Relaxed point defects in HgZnCd2O4 (Pmn21)

Each is one defect in a periodic cell, named by the atoms that it adds and removes. Nearby atoms may have rearranged, and its site needn't be the most stable one. Unless it was free, the lattice is the bulk crystal's, which may come from another functional.

One Cd vacancy (Cd15Hg8O32Zn8), relaxed in r2SCAN:
63
Lattice="7.1817 6.0749 -5.6175 7.1817 6.0749 5.6175 14.3633 0 -22.47" pbc="T T T"
Zn 21.53 7.096 -25.198
O 21.478 7.053 -23.222
Cd 23.403 8.032 -22.766
Zn 18.001 5.013 -22.473
O 18.018 4.937 -20.506
O 23.121 8.043 -20.489
Cd 16.151 4.135 -19.711
Hg 17.938 7.064 -19.68
Zn 21.488 7.11 -19.744
O 16.035 1.971 -19.63
O 21.581 7.202 -17.822
O 23.598 10.3 -17.587
O 16.396 4.164 -17.452
O 18.077 6.909 -17.389
Hg 14.377 5.027 -16.939
Zn 18.053 5.019 -16.86
Cd 12.553 1.944 -16.821
Cd 19.879 8.058 -16.843
O 18.003 5.011 -14.899
O 12.698 2.023 -14.621
O 14.361 5.21 -14.627
O 19.979 8.097 -14.623
Cd 16.18 4.087 -14.146
Hg 18.025 7.118 -14.058
Cd 12.568 4.134 -13.986
Zn 14.376 7.07 -14.025
O 14.318 7.109 -12.08
O 19.646 10.087 -11.866
O 12.42 4.124 -11.753
O 17.952 6.909 -11.761
Hg 14.479 4.82 -11.393
Cd 16.11 7.98 -11.26
Cd 9.102 1.952 -11.206
Zn 10.788 5.096 -11.16
O 10.714 4.998 -9.237
O 8.824 1.94 -9.001
O 14.386 5.256 -9.025
O 16.014 8.055 -9.04
Cd 12.552 4.205 -8.473
Cd 8.97 4.062 -8.404
Zn 14.371 7.121 -8.438
O 14.506 7.162 -6.474
O 11.117 6.681 -6.292
O 9.175 4.027 -6.187
O 16.419 10.138 -6.24
Hg 7.305 5.251 -5.681
Cd 12.658 8.073 -5.749
Zn 10.83 4.907 -5.609
Cd 5.368 1.902 -5.498
O 10.807 5 -3.665
O 12.806 8.023 -3.515
O 7.222 5.256 -3.375
O 5.592 1.981 -3.34
Hg 10.803 7.258 -3.078
Cd 5.438 4.076 -2.875
Cd 9.008 4.105 -2.841
Cd 12.613 10.108 -2.741
Hg 2.961 1.172 -2.335
O 5.255 4.113 -0.641
O 10.852 6.875 -0.647
O 12.487 10.12 -0.545
Hg 7.267 4.931 -0.031
O 7.176 5.205 2.258
